Relaxed structures: P63/mmc BN(0001) on P-3m1 Mg3Sb2(10-11)

14 cells of BN(0001) on 2 of Mg3Sb2(10-11), with [01-10] along [2-1-1-3]; the film is strained by +1.4% and −2.7% in the plane and +0.1% along its normal. The learned potential PET-MAD placed the film on the substrate, for up to three pairs of terminations. DFT then relaxed up to 6 Å on each side of the interface, with the rest of the substrate held and the rest of the film rigid, and the same atoms of each slab alone.

The interface (84 B, 42 Mg, 84 N and 28 Sb atoms), relaxed in r2SCAN+rVV10:
238
Lattice="2.2795 8.2143 0 -9.1181 0 0 0 0 56" pbc="T T F"
Mg -4.562 1.534 7.034
Mg -0.003 1.534 7.034
Sb -6.842 3.074 7.404
Sb -2.283 3.074 7.404
Sb -6.842 7.112 8.046
Sb -2.283 7.112 8.046
Mg -4.56 5.121 8.089
Mg -0.001 5.121 8.089
Mg -6.842 0.375 8.884
Mg -2.283 0.375 8.884
Mg -6.836 3.335 10.235
Mg -2.277 3.335 10.235
Sb -4.561 4.881 10.961
Sb -0.001 4.881 10.961
Mg -6.835 6.996 11.168
Mg -2.275 6.996 11.168
Sb -6.839 0.794 11.667
Sb -2.28 0.794 11.667
Mg -4.559 2.308 12.338
Mg 0 2.308 12.338
Mg -4.559 5.255 13.724
Mg 0 5.255 13.724
Sb -6.839 6.769 14.395
Sb -2.28 6.769 14.395
Mg -6.839 0.623 14.762
Mg -2.28 0.623 14.762
Sb -4.559 2.692 15.129
Sb 0 2.692 15.129
Mg -6.839 4.206 15.8
Mg -2.279 4.206 15.8
Mg -6.839 7.153 17.187
Mg -2.279 7.153 17.187
Sb -6.839 0.453 17.858
Sb -2.279 0.453 17.858
Mg -4.559 2.521 18.224
Mg 0 2.521 18.224
Sb -6.839 4.589 18.592
Sb -2.279 4.589 18.592
Mg -4.559 6.104 19.262
Mg 0 6.104 19.262
Mg -6.839 0.836 20.649
Mg -2.28 0.836 20.649
Sb -4.559 2.35 21.32
Sb 0 2.35 21.32
Mg -6.839 4.419 21.687
Mg -2.279 4.419 21.687
Sb -4.559 6.487 22.054
Sb 0 6.487 22.054
Mg -6.839 8.002 22.725
Mg -2.279 8.002 22.725
Mg -4.559 2.734 24.111
Mg 0 2.734 24.111
Sb -6.848 4.246 24.805
Sb -2.282 4.243 24.795
Mg -4.559 6.235 25.346
Mg -0.002 6.263 25.304
Sb 0.011 0.146 25.469
Sb -4.559 0.165 25.487
Mg -6.849 1.701 26.202
Mg -2.266 1.687 26.193
Mg -6.887 4.646 27.608
Mg -2.244 4.631 27.598
Mg -6.824 8.111 28.333
Mg -2.318 8.082 28.344
Sb -4.563 6.059 28.491
Sb -0.016 6.165 28.497
Sb -6.909 1.966 29.001
Sb -2.202 1.954 28.984
Mg -4.549 3.364 29.422
Mg -0.027 3.592 29.661
N -0.233 4.042 32.186
N -2.679 4.644 32.343
B 0.156 5.438 32.289
N -4.474 2.883 32.373
B 0.813 3.073 32.429
B -1.648 3.661 32.355
B -4.08 4.262 32.396
B -6.525 4.848 32.412
N -5.124 5.231 32.421
N 1.551 5.819 32.357
B -2.289 6.021 32.364
N -0.888 6.401 32.383
B -4.73 6.607 32.414
N -3.33 6.993 32.421
B 1.944 7.194 32.424
B -5.221 0.15 32.49
N -3.819 0.536 32.498
B -7.661 0.735 32.524
B -0.991 1.323 32.518
N 0.411 1.713 32.541
B -3.425 1.904 32.467
N -2.031 2.303 32.531
B -5.879 2.491 32.479
N -6.915 3.475 32.479
N -5.774 7.579 32.458
B -0.497 7.775 32.451
N 0.901 8.166 32.48
N -6.263 1.125 32.56
N -5.181 0.185 35.734
B -3.782 0.573 35.73
N -7.624 0.771 35.74
B -6.224 1.159 35.734
N -0.948 1.359 35.735
B 0.452 1.746 35.73
N -3.39 1.946 35.728
B -1.991 2.333 35.721
N -5.833 2.532 35.725
B -4.433 2.919 35.718
N 0.843 3.119 35.714
B -6.875 3.507 35.712
N -1.599 3.706 35.702
B -0.2 4.094 35.706
N -4.042 4.292 35.696
B -2.642 4.681 35.698
N -6.484 4.879 35.699
B -5.084 5.268 35.7
N 0.192 5.466 35.694
B 1.592 5.854 35.704
N -2.25 6.052 35.699
B -0.851 6.44 35.705
N -4.692 6.639 35.712
B -3.292 7.027 35.715
N 1.983 7.226 35.719
B -5.735 7.613 35.725
N -0.459 7.812 35.723
B 0.94 8.2 35.727
B -5.225 0.165 39.009
N -3.825 0.553 39.008
B -7.667 0.752 39.009
N -6.267 1.139 39.008
B -0.991 1.338 39.009
N 0.408 1.726 39.008
B -3.434 1.925 39.009
N -2.034 2.313 39.008
B -5.876 2.512 39.009
N -4.476 2.9 39.008
B 0.8 3.098 39.009
N -6.919 3.486 39.008
B -1.643 3.685 39.009
N -0.243 4.073 39.008
B -4.085 4.272 39.009
N -2.685 4.66 39.008
B -6.527 4.859 39.009
N -5.128 5.247 39.008
B 0.148 5.446 39.009
N 1.548 5.833 39.008
B -2.294 6.032 39.009
N -0.894 6.42 39.008
B -4.736 6.619 39.009
N -3.337 7.007 39.008
B 1.939 7.206 39.009
N -5.779 7.594 39.008
B -0.503 7.792 39.009
N 0.897 8.18 39.008
N -5.224 0.161 42.247
B -3.824 0.549 42.249
N -7.666 0.748 42.247
B -6.266 1.135 42.249
N -0.99 1.334 42.247
B 0.409 1.722 42.249
N -3.433 1.921 42.247
B -2.033 2.309 42.249
N -5.875 2.508 42.247
B -4.475 2.896 42.249
N 0.801 3.095 42.247
B -6.918 3.482 42.249
N -1.642 3.681 42.247
B -0.242 4.069 42.249
N -4.084 4.268 42.247
B -2.684 4.656 42.249
N -6.526 4.855 42.247
B -5.127 5.243 42.249
N 0.149 5.441 42.247
B 1.549 5.829 42.249
N -2.293 6.028 42.247
B -0.893 6.416 42.249
N -4.735 6.615 42.247
B -3.336 7.003 42.249
N 1.94 7.202 42.247
B -5.778 7.59 42.249
N -0.502 7.788 42.247
B 0.898 8.176 42.249
B -5.238 0.153 45.59
N -3.838 0.541 45.59
B -7.68 0.74 45.59
N -6.281 1.128 45.59
B -1.005 1.326 45.59
N 0.395 1.714 45.59
B -3.447 1.913 45.59
N -2.047 2.301 45.59
B -5.889 2.5 45.59
N -4.49 2.888 45.59
B 0.786 3.087 45.59
N -6.932 3.475 45.59
B -1.656 3.673 45.59
N -0.256 4.061 45.59
B -4.098 4.26 45.59
N -2.699 4.648 45.59
B -6.541 4.847 45.59
N -5.141 5.235 45.59
B 0.135 5.433 45.59
N 1.535 5.822 45.59
B -2.307 6.02 45.59
N -0.908 6.408 45.59
B -4.75 6.607 45.59
N -3.35 6.995 45.59
B 1.926 7.194 45.59
N -5.792 7.582 45.59
B -0.516 7.78 45.59
N 0.883 8.168 45.59
N -5.189 0.159 48.909
B -3.789 0.547 48.911
N -7.632 0.745 48.909
B -6.231 1.133 48.911
N -0.956 1.332 48.909
B 0.444 1.72 48.911
N -3.398 1.919 48.909
B -1.998 2.307 48.911
N -5.84 2.506 48.909
B -4.44 2.894 48.911
N 0.835 3.092 48.909
B -6.883 3.48 48.911
N -1.607 3.679 48.909
B -0.207 4.067 48.911
N -4.049 4.266 48.909
B -2.649 4.654 48.911
N -6.492 4.853 48.909
B -5.092 5.241 48.911
N 0.184 5.439 48.909
B 1.584 5.827 48.911
N -2.258 6.026 48.909
B -0.858 6.414 48.911
N -4.701 6.613 48.909
B -3.301 7.001 48.911
N 1.975 7.2 48.909
B -5.743 7.588 48.911
N -0.467 7.786 48.909
B 0.933 8.174 48.911

The strained slab of P63/mmc BN(0001) alone (84 B and 84 N atoms), relaxed in r2SCAN+rVV10:
168
Lattice="2.2795 8.2143 0 -9.1181 0 0 0 0 30.24" pbc="T T F"
B -5.207 0.196 6.834
N -3.808 0.584 6.835
B -7.649 0.783 6.834
N -6.25 1.171 6.835
B -0.974 1.369 6.834
N 0.426 1.757 6.835
B -3.416 1.956 6.834
N -2.016 2.344 6.835
B -5.858 2.542 6.835
N -4.459 2.931 6.834
B 0.818 3.129 6.834
N -6.901 3.517 6.835
B -1.625 3.716 6.834
N -0.225 4.104 6.835
B -4.068 4.302 6.834
N -2.668 4.69 6.835
B -6.51 4.889 6.834
N -5.11 5.277 6.835
B 0.167 5.477 6.834
N 1.566 5.865 6.835
B -2.276 6.063 6.833
N -0.876 6.451 6.835
B -4.719 6.65 6.834
N -3.319 7.038 6.835
B 1.957 7.237 6.834
N -5.761 7.625 6.835
B -0.485 7.824 6.833
N 0.915 8.212 6.835
B -1.335 0.007 10.162
N -5.177 0.206 10.162
B -3.777 0.594 10.162
N -7.62 0.793 10.162
B -6.22 1.181 10.162
N -0.944 1.379 10.162
B 0.456 1.768 10.162
N -3.386 1.966 10.162
B -1.986 2.354 10.162
N -5.829 2.553 10.162
B -4.429 2.941 10.162
N 0.847 3.14 10.162
B -6.871 3.528 10.162
N -1.595 3.727 10.162
B -0.195 4.114 10.162
N -4.037 4.313 10.162
B -2.638 4.701 10.162
N -6.48 4.9 10.162
B -5.08 5.288 10.163
N 0.196 5.486 10.162
B 1.596 5.874 10.162
N -2.246 6.073 10.162
B -0.847 6.461 10.162
N -4.688 6.66 10.162
B -3.288 7.048 10.162
N 1.987 7.247 10.162
B -5.731 7.635 10.163
N -0.455 7.833 10.162
N -1.351 0.025 13.504
B -5.194 0.224 13.504
N -3.794 0.612 13.504
B -7.636 0.811 13.504
N -6.236 1.199 13.504
B -0.96 1.398 13.504
N 0.44 1.786 13.504
B -3.402 1.984 13.504
N -2.003 2.372 13.504
B -5.845 2.571 13.504
N -4.445 2.959 13.504
B 0.831 3.158 13.504
N -6.887 3.546 13.504
B -1.611 3.745 13.504
N -0.211 4.133 13.504
B -4.054 4.331 13.504
N -2.654 4.719 13.504
B -6.496 4.918 13.504
N -5.096 5.306 13.504
B 0.18 5.505 13.504
N 1.579 5.893 13.504
B -2.263 6.091 13.504
N -0.863 6.479 13.504
B -4.705 6.678 13.504
N -3.305 7.066 13.504
B 1.971 7.265 13.504
N -5.747 7.653 13.504
B -0.472 7.852 13.504
B -1.35 0.021 16.744
N -5.192 0.22 16.743
B -3.793 0.608 16.744
N -7.635 0.807 16.743
B -6.235 1.195 16.744
N -0.959 1.394 16.743
B 0.441 1.781 16.744
N -3.401 1.98 16.743
B -2.002 2.368 16.744
N -5.844 2.567 16.743
B -4.444 2.955 16.744
N 0.832 3.154 16.743
B -6.886 3.542 16.744
N -1.61 3.741 16.743
B -0.211 4.128 16.744
N -4.053 4.327 16.743
B -2.653 4.715 16.744
N -6.495 4.914 16.743
B -5.095 5.302 16.744
N 0.181 5.501 16.743
B 1.58 5.889 16.744
N -2.262 6.088 16.743
B -0.862 6.475 16.744
N -4.704 6.674 16.743
B -3.304 7.062 16.744
N 1.972 7.261 16.743
B -5.747 7.649 16.744
N -0.471 7.848 16.743
N -1.365 0.013 20.085
B -5.207 0.212 20.085
N -3.807 0.6 20.085
B -7.649 0.799 20.085
N -6.249 1.187 20.085
B -0.973 1.386 20.085
N 0.426 1.774 20.085
B -3.416 1.972 20.085
N -2.016 2.36 20.085
B -5.858 2.559 20.085
N -4.458 2.947 20.085
B 0.818 3.146 20.085
N -6.901 3.534 20.085
B -1.624 3.732 20.085
N -0.225 4.121 20.085
B -4.067 4.319 20.085
N -2.667 4.707 20.085
B -6.509 4.906 20.085
N -5.11 5.294 20.085
B 0.167 5.493 20.085
N 1.566 5.881 20.085
B -2.276 6.079 20.085
N -0.876 6.467 20.085
B -4.718 6.666 20.085
N -3.319 7.054 20.085
B 1.958 7.253 20.085
N -5.761 7.641 20.085
B -0.485 7.84 20.085
B -1.315 0.019 23.407
N -5.158 0.218 23.404
B -3.758 0.606 23.407
N -7.6 0.805 23.404
B -6.2 1.193 23.407
N -0.924 1.392 23.404
B 0.476 1.779 23.407
N -3.367 1.978 23.404
B -1.967 2.366 23.407
N -5.809 2.565 23.404
B -4.409 2.953 23.407
N 0.867 3.152 23.404
B -6.851 3.54 23.407
N -1.576 3.738 23.404
B -0.176 4.126 23.407
N -4.018 4.325 23.404
B -2.618 4.713 23.407
N -6.46 4.912 23.404
B -5.06 5.3 23.407
N 0.215 5.499 23.404
B 1.615 5.887 23.407
N -2.227 6.085 23.404
B -0.827 6.473 23.407
N -4.669 6.672 23.404
B -3.269 7.06 23.407
N 2.006 7.259 23.404
B -5.712 7.647 23.407
N -0.436 7.846 23.404
